Relaxed structures from a DFT study of an O vacancy in a stack of monoclinic HfO2(010) between TiN(001) electrodes with 3.7 more O per nm²

They can include metastable forms and reference structures, such as a clean host or a free molecule. Learned potentials proposed many of the starting structures, and made any amorphous part.

A periodic cell (Hf56N60O119Ti60), relaxed in r2SCAN:
295
Lattice="10.59 0 0 3.6134 10.0883 0 -0.6001 1.0899 30.2853" pbc="T T T"
N 8.748 0.357 0.044
N 4.669 1.216 0.101
N 11.134 2.066 0.098
N 7.015 2.896 0.102
N 2.925 3.761 0.065
N 9.386 4.549 0.121
N 11.79 6.22 0.081
N 7.653 7.096 0.093
N 3.516 7.976 0.069
N 10.009 8.759 0.137
N 5.904 9.666 0.089
N 5.297 5.442 0.16
N 6.717 0.795 2.122
N 2.601 1.646 2.114
N 9.08 2.472 2.119
N 4.965 3.317 2.12
N 11.453 4.156 2.121
N 7.335 4.998 2.15
N 3.232 5.854 2.124
N 9.706 6.662 2.122
N 5.593 7.544 2.11
N 12.064 8.351 2.115
N 7.962 9.203 2.143
N 3.841 10.053 2.109
Ti 8.771 0.363 2.161
Ti 4.663 1.2 2.182
Ti 11.134 2.062 2.159
Ti 7.022 2.909 2.187
Ti 2.908 3.75 2.173
Ti 9.394 4.563 2.184
Ti 5.292 5.436 2.198
Ti 11.765 6.243 2.185
Ti 7.647 7.103 2.192
Ti 3.533 7.967 2.177
Ti 10.009 8.768 2.191
Ti 5.901 9.643 2.173
Ti 4.966 3.315 4.247
Ti 5.594 7.537 4.237
Ti 12.065 8.369 4.248
N 8.77 0.375 4.272
Ti 6.719 0.79 4.279
N 4.658 1.218 4.271
Ti 2.597 1.645 4.263
N 11.136 2.06 4.27
Ti 9.086 2.467 4.251
N 7.027 2.894 4.279
N 2.914 3.745 4.263
Ti 11.454 4.154 4.295
N 9.394 4.571 4.276
Ti 7.336 4.986 4.306
N 5.282 5.425 4.275
Ti 3.229 5.852 4.28
N 11.76 6.262 4.272
Ti 9.7 6.672 4.264
N 7.647 7.099 4.268
N 3.535 7.953 4.267
N 10.015 8.778 4.28
Ti 7.964 9.208 4.296
N 5.903 9.629 4.263
Ti 3.843 10.056 4.291
Ti 7.638 7.088 6.345
Ti 8.772 0.374 6.384
N 6.715 0.789 6.428
Ti 4.653 1.236 6.359
N 2.599 1.64 6.419
Ti 0.545 2.072 6.381
N 9.088 2.47 6.433
Ti 7.029 2.88 6.369
N 4.968 3.321 6.399
Ti 2.92 3.755 6.351
N 11.455 4.173 6.429
Ti 9.397 4.555 6.366
N 7.336 4.979 6.433
Ti 5.283 5.421 6.351
N 3.224 5.862 6.421
Ti 11.754 6.28 6.359
N 9.698 6.67 6.42
N 5.594 7.526 6.393
Ti 3.535 7.961 6.359
N 12.066 8.368 6.422
Ti 10.022 8.774 6.37
N 7.965 9.207 6.421
Ti 5.908 9.614 6.355
N 3.849 10.051 6.424
N 8.773 0.37 8.446
N 4.648 1.22 8.439
N 2.921 3.764 8.404
N 7.632 7.082 8.383
N 3.543 7.976 8.423
N 5.915 9.627 8.438
N 0.568 2.077 8.496
N 7.026 2.857 8.453
N 9.414 4.546 8.475
N 5.276 5.428 8.45
N 11.73 6.302 8.464
N 10.004 8.763 8.478
Ti 7.982 9.252 8.546
Ti 6.751 0.848 8.571
Ti 2.575 1.597 8.556
Ti 4.862 3.334 8.643
Ti 11.509 4.235 8.58
Ti 7.301 4.904 8.573
Ti 3.263 5.943 8.56
Ti 9.641 6.618 8.571
Ti 5.703 7.507 8.645
Ti 3.826 9.978 8.57
Ti 9.176 2.489 8.684
Ti 11.973 8.348 8.71
O 2.383 1.501 10.544
O 4.798 3.271 10.45
O 1.246 4.252 10.535
O 7.295 4.511 10.495
O 3.216 6.377 10.467
O 9.254 6.65 10.46
O 5.805 7.594 10.46
O 8.172 9.336 10.515
O 6.99 0.921 10.573
O 9.413 2.26 10.591
O 11.729 8.56 10.611
O 3.618 9.856 10.561
Hf 0.77 2.474 11.426
Hf 6.397 2.739 11.43
Hf 9.783 8.364 11.441
Hf 4.195 8.032 11.466
Hf 12.415 10.467 11.63
Hf 7.109 10.474 11.89
Hf 2.547 5.255 11.998
Hf 8.061 5.637 11.97
O 5.056 1.511 12.549
O 10.259 1.436 12.794
O 4.11 6.543 12.809
O 9.544 6.819 12.838
O 5.643 9.168 12.8
O 10.977 9.272 12.934
O 7.658 1.71 13.001
O 1.122 3.93 12.997
O 6.51 4.098 12.976
O 9.074 4.294 13.032
O 2.963 9.046 12.965
O 2.287 1.598 13.112
O 3.748 4.092 13.096
O 8.338 9.159 13.052
O 12.145 6.511 13.184
O 6.831 6.609 13.178
Hf 5.234 5.401 14.006
Hf 10.539 5.443 14.022
Hf 4.403 10.407 14.021
Hf 9.717 10.522 14.015
Hf 7.905 3.225 14.449
Hf 12.326 8.202 14.445
Hf 2.563 3.145 14.504
Hf 7.053 8.206 14.473
O 6.228 2.114 15.155
O 5.379 7.148 15.18
O 10.696 7.12 15.233
O 0.946 1.985 15.264
O 9.335 4.532 15.542
O 3.211 9.553 15.511
O 8.468 9.598 15.523
O 11.131 9.611 15.537
O 1.372 4.529 15.561
O 4.037 4.527 15.563
O 6.687 4.564 15.574
O 3.585 2.028 15.847
O 8.85 2.057 15.842
O 2.709 7.093 15.851
O 8.013 7.12 15.877
Hf 5.253 3.15 16.613
Hf 10.539 3.132 16.607
Hf 4.406 8.166 16.602
Hf 9.699 8.203 16.607
Hf 2.646 5.413 17.044
Hf 7.105 10.44 17.031
Hf 12.392 10.466 17.047
Hf 7.947 5.42 17.056
O 5.199 1.426 17.733
O 4.351 6.465 17.748
O 10.455 1.445 17.769
O 9.642 6.491 17.755
O 5.67 9.096 18.018
O 1.212 4.027 18.086
O 6.51 4.029 18.095
O 10.964 9.082 18.077
O 3.861 4.011 18.159
O 9.153 4.027 18.162
O 3.014 9.071 18.151
O 8.312 9.067 18.156
O 2.543 1.44 18.485
O 7.836 1.447 18.49
O 6.998 6.483 18.498
O 12.297 6.481 18.497
Hf 5.288 5.406 19.2
Hf 10.584 5.415 19.196
Hf 4.448 10.46 19.184
Hf 9.744 10.464 19.197
Hf 2.586 3.146 19.625
Hf 7.884 3.159 19.639
Hf 7.048 8.196 19.625
Hf 12.339 8.198 19.63
O 0.88 2.076 20.334
O 6.171 2.088 20.336
O 5.331 7.132 20.318
O 10.626 7.131 20.328
O 1.365 4.529 20.748
O 4.017 4.543 20.671
O 9.315 4.546 20.68
O 3.182 9.586 20.666
O 5.824 9.579 20.718
O 8.472 9.592 20.665
O 11.12 9.586 20.74
O 6.664 4.539 20.762
O 3.523 2.088 21.082
O 8.843 2.087 21.066
O 2.691 7.122 21.071
O 7.985 7.133 21.072
Hf 10.531 3.148 21.784
Hf 5.222 3.161 21.79
Hf 4.384 8.191 21.767
Hf 9.688 8.198 21.781
Hf 2.626 5.406 22.219
Hf 7.931 5.442 22.228
Hf 7.076 10.457 22.209
Hf 12.387 10.477 22.217
O -0.121 1.461 22.974
O 5.135 1.483 22.965
O 4.317 6.492 22.954
O 9.616 6.511 22.967
O 5.642 9.054 23.246
O 1.204 4.001 23.289
O 3.834 4.013 23.298
O 6.485 4.037 23.308
O 9.162 4.061 23.322
O 2.997 9.077 23.286
O 8.294 9.083 23.261
O 10.959 9.072 23.263
O 7.8 1.508 23.585
O 1.631 6.494 23.592
O 6.954 6.5 23.639
O 2.497 1.406 23.675
Hf 9.77 10.466 24.32
Hf 5.277 5.423 24.367
Hf 10.599 5.405 24.381
Hf 4.424 10.389 24.377
Hf 2.614 3.092 24.806
Hf 7.926 3.205 24.799
Hf 7.099 8.224 24.817
Hf 12.375 8.172 24.803
O 5.483 7.01 25.639
O 10.767 7.107 25.64
O 6.404 1.948 25.682
O 8.581 9.528 25.729
O 1.052 1.816 25.823
O 3.998 4.459 25.77
O 3.247 9.324 25.797
O 11.202 9.688 25.836
O 1.354 4.343 25.892
O 9.364 4.569 25.862
O 5.814 9.515 25.853
O 9.036 2.092 26.04
O 2.781 6.795 25.988
O 8.207 7.079 26.027
O 6.693 4.451 26.051
O 3.653 2.023 26.286
Hf 9.778 8.36 26.831
Hf 5.224 3.138 26.943
Hf 4.259 7.984 26.859
Hf 10.502 3.147 27.195
Hf 7.96 1.044 27.412
Hf 2.543 5.251 27.387
Hf 8.13 5.58 27.361
Hf 5.93 10.879 27.398
O 9.898 1.263 28.238
O 11.19 5.055 28.216
O 6.34 2.017 28.276
O 1.722 2.606 28.254
O 8.716 3.76 28.271
O 4.155 4.282 28.311
O 5.031 9.103 28.333
O 11.089 9.353 28.296
O 6.523 6.027 28.371
O 3.071 6.967 28.366
O 9.117 7.238 28.363
O 7.529 10.341 28.376
Ti 10.946 5.265 30.118
Ti 6.627 6.108 30.184
Ti 11.412 9.376 30.249
Ti 7.466 10.279 30.184
Ti 3.155 11.124 30.151
Ti 6.142 1.927 30.272
Ti 1.965 2.678 30.257
Ti 8.504 3.636 30.258
Ti 4.348 4.361 30.281
Ti 2.689 6.995 30.259
Ti 9.066 7.671 30.266
Ti 5.028 8.709 30.256

A periodic cell (Hf56N60O119Ti60), relaxed in r2SCAN:
295
Lattice="10.59 0 0 3.6134 10.0883 0 -0.6001 1.0899 30.2853" pbc="T T T"
Ti 12.026 8.273 0.002
N 4.673 1.222 0.089
N 11.139 2.076 0.114
N 7.019 2.901 0.098
N 2.928 3.77 0.058
N 9.38 4.56 0.123
N 11.791 6.219 0.094
N 7.655 7.101 0.105
N 3.521 7.972 0.09
N 10.009 8.761 0.142
N 5.918 9.673 0.069
N 5.302 5.447 0.169
Ti 8.766 0.373 2.141
N 6.719 0.801 2.128
N 2.601 1.656 2.118
N 9.078 2.477 2.13
N 4.966 3.324 2.125
N 11.448 4.165 2.135
N 3.231 5.859 2.141
N 9.703 6.673 2.15
N 5.593 7.551 2.127
N 12.061 8.359 2.143
N 3.841 10.059 2.121
Ti 4.671 1.204 2.179
Ti 11.134 2.079 2.163
Ti 7.016 2.914 2.188
Ti 2.91 3.759 2.181
Ti 9.387 4.567 2.189
N 7.334 5.008 2.171
Ti 5.291 5.442 2.206
Ti 11.759 6.25 2.194
Ti 7.646 7.113 2.204
Ti 3.538 7.965 2.19
Ti 10.004 8.78 2.186
N 7.963 9.209 2.156
Ti 5.903 9.653 2.174
Ti 4.963 3.328 4.248
Ti 5.587 7.549 4.245
N 8.763 0.387 4.277
Ti 6.714 0.796 4.288
N 4.652 1.228 4.27
Ti 2.59 1.655 4.262
N 11.127 2.073 4.281
Ti 9.077 2.482 4.262
N 7.02 2.908 4.285
N 2.906 3.754 4.268
Ti 11.443 4.167 4.309
N 9.385 4.585 4.295
Ti 7.331 5.003 4.338
N 5.276 5.437 4.287
Ti 3.218 5.863 4.302
N 11.751 6.272 4.29
Ti 9.693 6.687 4.29
N 7.64 7.113 4.297
N 3.529 7.963 4.289
Ti 12.057 8.38 4.287
N 10.008 8.789 4.298
Ti 7.961 9.214 4.317
N 5.897 9.639 4.271
Ti 3.834 10.067 4.299
Ti 2.915 3.758 6.35
Ti 8.76 0.403 6.404
N 6.702 0.801 6.424
Ti 4.636 1.255 6.356
N 2.587 1.655 6.41
Ti 11.124 2.086 6.397
N 9.072 2.492 6.443
Ti 7.014 2.896 6.384
N 4.959 3.335 6.404
N 11.437 4.183 6.441
Ti 9.374 4.589 6.4
Ti 5.277 5.439 6.367
N 3.21 5.872 6.417
Ti 11.732 6.28 6.389
Ti 7.614 7.104 6.389
N 5.577 7.542 6.423
Ti 3.533 7.981 6.39
N 12.058 8.383 6.442
Ti 10.001 8.783 6.418
N 7.95 9.218 6.427
Ti 5.898 9.624 6.366
N 3.837 10.072 6.425
N 7.321 5.001 6.453
N 9.677 6.691 6.465
N 8.757 0.404 8.442
N 4.638 1.241 8.415
N 2.912 3.77 8.411
N 5.895 9.646 8.421
Ti 6.711 0.84 8.514
N 7 2.865 8.503
N 9.387 4.581 8.519
N 5.255 5.443 8.472
Ti 3.245 5.868 8.498
N 11.704 6.302 8.465
N 7.606 7.102 8.482
Ti 7.924 9.258 8.534
Ti 3.838 10.08 8.538
Ti 2.608 1.633 8.551
N 0.547 2.103 8.592
Ti 9.095 2.511 8.645
Ti 11.461 4.226 8.574
Ti 7.277 4.957 8.559
Ti 9.65 6.645 8.597
N 3.528 8.003 8.551
Ti 12.024 8.372 8.568
Ti 4.88 3.333 8.651
Ti 5.63 7.559 8.725
N 9.997 8.781 8.661
O 3.045 6.151 10.392
O 2.486 1.474 10.48
O 4.829 3.223 10.464
O 7.267 4.564 10.524
O 5.496 7.778 10.524
O 8.029 9.439 10.471
O 6.873 0.764 10.636
O 9.196 2.284 10.581
O 1.146 4.147 10.557
O 12.068 8.601 10.595
O 3.708 10.132 10.594
O 9.398 6.803 10.697
Hf 3.64 7.983 11.12
Hf 9.869 8.742 11.11
Hf 0.717 2.282 11.199
Hf 6.457 2.793 11.405
Hf 8.8 0.453 11.617
Hf 8.107 5.706 11.922
Hf 3.53 0.469 11.983
Hf 2.344 5.206 11.997
O 5.026 1.596 12.653
O 3.889 6.63 12.709
O 10.198 1.524 12.774
O 8.545 9.182 12.847
O 11.034 9.276 12.849
O 2.127 1.741 12.909
O 6.605 6.631 12.858
O 3.026 9.085 12.884
O 7.627 1.728 12.991
O 3.672 4.147 13.041
O 6.411 4.086 13.009
O 9.031 4.295 12.988
O 11.897 6.593 13.049
O 1.039 3.999 13.104
O 9.061 6.794 13.44
O 6.064 9.444 13.461
Hf 5.112 5.518 13.848
Hf 4.348 10.484 13.931
Hf 9.782 10.525 13.977
Hf 10.464 5.443 14.093
Hf 7.427 7.93 14.182
Hf 2.536 3.156 14.436
Hf 7.887 3.253 14.429
Hf 12.346 8.166 14.361
O 5.535 7.291 15.107
O 6.299 2.082 15.206
O 1.039 1.883 15.298
O 10.821 7.079 15.342
O 4.043 4.54 15.501
O 3.309 9.501 15.465
O 8.468 9.556 15.453
O 11.191 9.582 15.473
O 1.364 4.462 15.595
O 9.326 4.489 15.568
O 6.696 4.591 15.565
O 2.779 6.994 15.727
O 3.647 2.01 15.755
O 8.92 2.017 15.775
O 8.066 7.103 15.936
Hf 5.294 3.215 16.544
Hf 10.555 3.091 16.606
Hf 4.386 8.018 16.567
Hf 9.738 8.174 16.618
Hf 2.638 5.351 17.033
Hf 12.438 10.442 17.008
Hf 7.968 5.406 17.064
Hf 7.282 10.544 17.054
O 4.35 6.417 17.736
O 5.72 9.19 17.672
O 10.478 1.42 17.756
O 5.248 1.476 17.754
O 9.653 6.489 17.801
O 1.231 4.002 18.096
O 3.877 3.989 18.123
O 6.536 4.024 18.079
O 3.069 9.028 18.113
O 11.019 9.077 18.052
O 9.191 4.002 18.155
O 8.378 9.093 18.167
O 2.603 1.439 18.475
O 7.884 1.434 18.458
O 1.733 6.47 18.46
O 6.999 6.483 18.479
Hf 4.513 10.434 19.128
Hf 5.32 5.375 19.209
Hf 10.616 5.399 19.208
Hf 9.817 10.45 19.215
Hf 2.613 3.141 19.63
Hf 7.924 3.141 19.633
Hf 7.131 8.154 19.634
Hf 12.388 8.181 19.619
O 0.903 2.051 20.296
O 6.212 2.083 20.319
O 5.363 7.135 20.277
O 10.677 7.123 20.331
O 3.239 9.566 20.627
O 5.89 9.556 20.626
O 4.044 4.526 20.651
O 6.694 4.536 20.738
O 9.345 4.531 20.675
O 8.534 9.569 20.667
O 11.174 9.579 20.722
O 1.397 4.512 20.751
O 3.544 2.077 21.072
O 8.873 2.074 21.061
O 2.728 7.101 21.055
O 8.029 7.112 21.057
Hf 5.251 3.147 21.79
Hf 10.566 3.129 21.781
Hf 4.415 8.175 21.753
Hf 9.737 8.187 21.8
Hf 2.651 5.398 22.24
Hf 7.961 5.417 22.245
Hf 7.114 10.443 22.194
Hf 12.43 10.466 22.224
O -0.067 1.44 22.949
O 5.192 1.433 22.881
O 4.355 6.471 22.933
O 9.646 6.491 22.958
O 5.677 9.055 23.201
O 1.229 3.995 23.286
O 3.866 3.99 23.287
O 6.52 4.039 23.277
O 9.187 4.039 23.325
O 3.036 9.061 23.281
O 8.324 9.062 23.257
O 11.001 9.064 23.256
O 7.864 1.483 23.6
O 1.661 6.493 23.598
O 6.988 6.494 23.637
O 2.553 1.388 23.683
Hf 9.788 10.471 24.329
Hf 5.31 5.404 24.376
Hf 10.624 5.395 24.396
Hf 4.462 10.374 24.38
Hf 2.632 3.079 24.827
Hf 7.922 3.187 24.816
Hf 7.12 8.226 24.827
Hf 12.38 8.185 24.822
O 6.225 2.08 25.462
O 5.486 7.017 25.613
O 10.764 7.128 25.627
O 8.589 9.536 25.724
O 1.02 1.826 25.803
O 4.006 4.459 25.758
O 3.263 9.322 25.799
O 1.363 4.35 25.891
O 9.379 4.562 25.861
O 5.826 9.527 25.858
O 11.2 9.734 25.869
O 2.768 6.797 26.006
O 8.216 7.085 26.035
O 8.941 2.092 26.134
O 6.713 4.473 26.061
O 3.601 2.032 26.335
Hf 9.795 8.386 26.842
Hf 5.221 3.115 26.936
Hf 4.262 7.961 26.862
Hf 10.509 3.175 27.21
Hf 2.537 5.234 27.419
Hf 8.144 5.585 27.373
Hf 5.855 10.884 27.448
Hf 8.091 1.021 27.621
O 6.362 1.984 28.217
O 11.17 5.071 28.218
O 10.055 1.262 28.255
O 1.751 2.68 28.251
O 8.731 3.757 28.285
O 4.178 4.301 28.308
O 5.024 9.069 28.34
O 11.132 9.295 28.318
O 6.535 6.05 28.372
O 3.072 6.958 28.377
O 9.117 7.264 28.37
O 7.488 10.342 28.371
Ti 10.944 5.274 30.142
N 8.157 1.434 30.237
Ti 6.631 6.116 30.183
Ti 7.456 10.291 30.178
Ti 3.188 11.129 30.23
Ti 6.146 1.925 30.279
Ti 1.978 2.699 30.264
Ti 8.504 3.642 30.276
Ti 4.355 4.368 30.278
Ti 2.69 6.993 30.268
Ti 9.063 7.675 30.278
Ti 5.03 8.707 30.275

A periodic cell (Hf56N60O119Ti60), relaxed in HSE06:
295
Lattice="10.59 0 0 3.6134 10.0883 0 -0.6001 1.0899 30.2853" pbc="T T T"
N 8.746 0.34 0
Ti 6.728 0.868 0.002
Ti 2.554 1.588 0.027
Ti 4.939 3.268 0.034
Ti 3.297 5.904 0.006
Ti 9.645 6.553 0.022
Ti 5.628 7.624 0.033
Ti 12.015 8.28 0.049
N 4.678 1.211 0.129
Ti 9.112 2.545 0.058
N 7.009 2.889 0.134
N 2.921 3.774 0.096
N 11.786 6.211 0.129
N 7.657 7.087 0.131
N 3.511 7.977 0.118
N 5.898 9.667 0.121
N 11.139 2.07 0.151
N 9.38 4.561 0.161
N 5.295 5.441 0.199
N 10 8.761 0.191
N 6.716 0.793 2.127
N 2.597 1.652 2.119
N 9.075 2.475 2.133
N 4.956 3.321 2.125
N 11.445 4.159 2.145
N 3.226 5.858 2.143
N 5.589 7.543 2.126
N 12.052 8.347 2.15
N 3.83 10.055 2.125
Ti 8.76 0.375 2.182
Ti 4.663 1.202 2.221
Ti 11.14 2.075 2.195
Ti 6.999 2.925 2.225
Ti 2.911 3.759 2.219
Ti 9.378 4.556 2.219
N 7.327 4.998 2.176
Ti 5.283 5.428 2.237
Ti 11.756 6.235 2.223
N 9.699 6.663 2.155
Ti 7.631 7.098 2.233
Ti 3.54 7.954 2.226
Ti 9.99 8.769 2.219
N 7.957 9.2 2.165
Ti 5.903 9.648 2.211
Ti 2.574 1.639 4.245
Ti 9.074 2.46 4.221
Ti 4.953 3.314 4.236
Ti 5.583 7.553 4.225
N 8.756 0.378 4.279
Ti 6.714 0.771 4.322
N 4.647 1.215 4.27
N 11.119 2.064 4.282
N 7.015 2.896 4.284
N 2.897 3.749 4.272
Ti 11.427 4.154 4.336
N 9.378 4.576 4.293
N 5.269 5.433 4.285
Ti 3.202 5.865 4.308
N 11.745 6.264 4.288
Ti 9.696 6.692 4.296
N 7.635 7.102 4.296
N 3.522 7.957 4.29
Ti 12.048 8.381 4.269
N 10.003 8.78 4.287
Ti 7.965 9.201 4.329
N 5.891 9.632 4.27
Ti 3.818 10.061 4.337
Ti 7.335 4.998 4.359
Ti 4.631 1.264 6.313
Ti 7 2.892 6.346
Ti 2.918 3.753 6.319
Ti 5.267 5.424 6.336
Ti 5.899 9.607 6.334
Ti 8.755 0.404 6.374
N 6.693 0.791 6.422
N 2.579 1.65 6.412
Ti 11.121 2.089 6.367
N 9.07 2.484 6.439
N 4.953 3.327 6.399
N 11.434 4.178 6.442
Ti 9.362 4.573 6.367
N 3.203 5.859 6.419
Ti 11.727 6.257 6.36
Ti 7.596 7.084 6.356
N 5.57 7.532 6.416
Ti 3.535 7.963 6.355
N 12.049 8.371 6.443
Ti 9.984 8.772 6.377
N 7.944 9.206 6.424
N 3.832 10.062 6.419
N 7.311 4.992 6.45
N 9.665 6.675 6.466
N 8.744 0.396 8.391
N 4.635 1.228 8.375
N 2.911 3.762 8.377
N 5.244 5.435 8.444
N 11.692 6.302 8.437
N 7.596 7.095 8.445
N 5.889 9.634 8.387
Ti 6.706 0.836 8.465
Ti 2.629 1.608 8.516
N 7.005 2.852 8.464
Ti 11.454 4.215 8.53
N 9.38 4.568 8.489
Ti 7.271 4.939 8.518
Ti 3.251 5.853 8.474
N 3.511 7.993 8.513
Ti 12.001 8.332 8.542
Ti 7.913 9.258 8.499
Ti 3.833 10.07 8.47
N 0.538 2.09 8.58
Ti 9.073 2.523 8.631
Ti 4.872 3.321 8.615
Ti 9.63 6.63 8.567
N 9.998 8.764 8.632
Ti 5.635 7.548 8.684
O 2.499 1.433 10.426
O 4.842 3.195 10.415
O 3.027 6.142 10.357
O 8.033 9.439 10.439
O 9.169 2.27 10.522
O 1.148 4.109 10.54
O 7.271 4.56 10.494
O 5.481 7.758 10.47
O 3.688 10.115 10.537
O 6.87 0.76 10.601
O 12.055 8.595 10.551
O 9.375 6.8 10.659
Hf 0.71 2.217 11.071
Hf 3.631 7.974 11.071
Hf 9.858 8.737 11.079
Hf 6.458 2.794 11.385
Hf 8.789 0.441 11.582
Hf 8.09 5.7 11.91
Hf 3.542 0.483 11.96
Hf 2.327 5.204 11.979
O 5.041 1.604 12.629
O 10.218 1.524 12.684
O 3.879 6.631 12.67
O 6.599 6.645 12.847
O 3.025 9.096 12.846
O 8.543 9.201 12.83
O 11.034 9.29 12.82
O 2.13 1.766 12.86
O 7.636 1.738 12.969
O 6.423 4.108 12.984
O 3.671 4.162 13.025
O 9.031 4.314 12.991
O 11.89 6.617 13.027
O 1.056 4.062 13.15
O 9.051 6.811 13.407
O 6.07 9.471 13.442
Hf 5.103 5.536 13.823
Hf 4.35 10.511 13.886
Hf 9.79 10.536 13.959
Hf 10.459 5.473 14.094
Hf 7.427 7.944 14.167
Hf 12.352 8.178 14.336
Hf 2.528 3.175 14.42
Hf 7.887 3.266 14.417
O 5.534 7.304 15.089
O 6.296 2.095 15.183
O 1.027 1.905 15.255
O 10.824 7.106 15.326
O 3.317 9.511 15.431
O 8.472 9.563 15.445
O 4.045 4.549 15.489
O 11.198 9.595 15.457
O 1.369 4.464 15.623
O 9.329 4.499 15.566
O 6.704 4.589 15.565
O 2.78 7.009 15.721
O 3.641 2.027 15.762
O 8.922 2.034 15.772
O 8.075 7.111 15.922
Hf 5.296 3.224 16.537
Hf 10.56 3.104 16.602
Hf 4.384 8.033 16.552
Hf 9.74 8.184 16.614
Hf 2.648 5.363 17.032
Hf 12.445 10.457 16.995
Hf 7.975 5.417 17.058
Hf 7.29 10.559 17.051
O 5.716 9.219 17.645
O 10.489 1.426 17.742
O 5.261 1.486 17.748
O 4.358 6.433 17.731
O 9.657 6.5 17.797
O 11.023 9.094 18.046
O 1.237 4.014 18.11
O 3.884 4.008 18.124
O 6.541 4.04 18.08
O 3.071 9.044 18.103
O 9.196 4.019 18.157
O 8.381 9.109 18.17
O 2.615 1.445 18.485
O 7.894 1.44 18.462
O 1.736 6.478 18.464
O 7.006 6.494 18.481
Hf 4.524 10.447 19.123
Hf 5.329 5.389 19.209
Hf 10.624 5.411 19.211
Hf 9.827 10.462 19.217
Hf 2.62 3.149 19.634
Hf 7.93 3.147 19.634
Hf 7.146 8.155 19.645
Hf 12.395 8.189 19.617
O 0.914 2.059 20.299
O 6.224 2.09 20.326
O 5.38 7.142 20.284
O 10.689 7.133 20.336
O 3.249 9.567 20.623
O 5.902 9.558 20.626
O 4.054 4.527 20.656
O 6.703 4.536 20.748
O 9.355 4.531 20.683
O 8.547 9.567 20.676
O 11.184 9.581 20.728
O 1.405 4.514 20.764
O 3.557 2.085 21.084
O 8.882 2.085 21.073
O 2.739 7.11 21.06
O 8.044 7.115 21.07
Hf 10.574 3.133 21.79
Hf 5.257 3.152 21.8
Hf 4.422 8.183 21.756
Hf 9.747 8.189 21.812
Hf 2.661 5.409 22.246
Hf 7.127 10.452 22.203
Hf 12.438 10.477 22.231
Hf 7.973 5.419 22.255
O 5.198 1.442 22.905
O 4.362 6.48 22.94
O -0.062 1.445 22.956
O 9.654 6.493 22.971
O 5.687 9.069 23.204
O 1.236 4.005 23.302
O 3.873 4.007 23.3
O 6.528 4.046 23.294
O 9.195 4.048 23.344
O 3.043 9.072 23.284
O 8.334 9.072 23.27
O 11.008 9.077 23.27
O 7.872 1.484 23.624
O 1.669 6.494 23.617
O 2.559 1.395 23.696
O 6.996 6.495 23.651
Hf 5.317 5.416 24.385
Hf 10.632 5.398 24.416
Hf 4.474 10.379 24.389
Hf 9.8 10.476 24.351
Hf 2.634 3.084 24.839
Hf 7.933 3.186 24.84
Hf 7.134 8.219 24.84
Hf 12.389 8.187 24.831
O 6.257 2.064 25.52
O 5.494 7.021 25.631
O 10.778 7.128 25.644
O 8.603 9.526 25.738
O 1.036 1.821 25.824
O 4.017 4.463 25.773
O 3.278 9.319 25.797
O 1.372 4.345 25.919
O 9.387 4.561 25.886
O 5.835 9.519 25.866
O 11.206 9.721 25.896
O 2.781 6.81 26.033
O 6.718 4.47 26.078
O 8.224 7.088 26.066
O 8.947 2.102 26.174
O 3.617 2.044 26.349
Hf 4.274 7.978 26.883
Hf 9.8 8.376 26.866
Hf 5.224 3.141 26.956
Hf 10.51 3.167 27.25
Hf 2.545 5.252 27.433
Hf 8.15 5.581 27.404
Hf 5.898 10.881 27.45
Hf 8.058 1.028 27.642
O 10.004 1.256 28.304
O 6.35 2.009 28.269
O 1.727 2.621 28.296
O 8.751 3.777 28.326
O 4.154 4.289 28.338
O 11.199 5.059 28.256
O 6.544 6.017 28.416
O 3.076 6.966 28.409
O 9.124 7.254 28.399
O 5.027 9.087 28.363
O 11.105 9.313 28.36
O 7.497 10.35 28.427
Ti 10.966 5.277 30.166
Ti 6.609 6.107 30.217
Ti 7.466 10.288 30.225
Ti 3.182 11.101 30.229
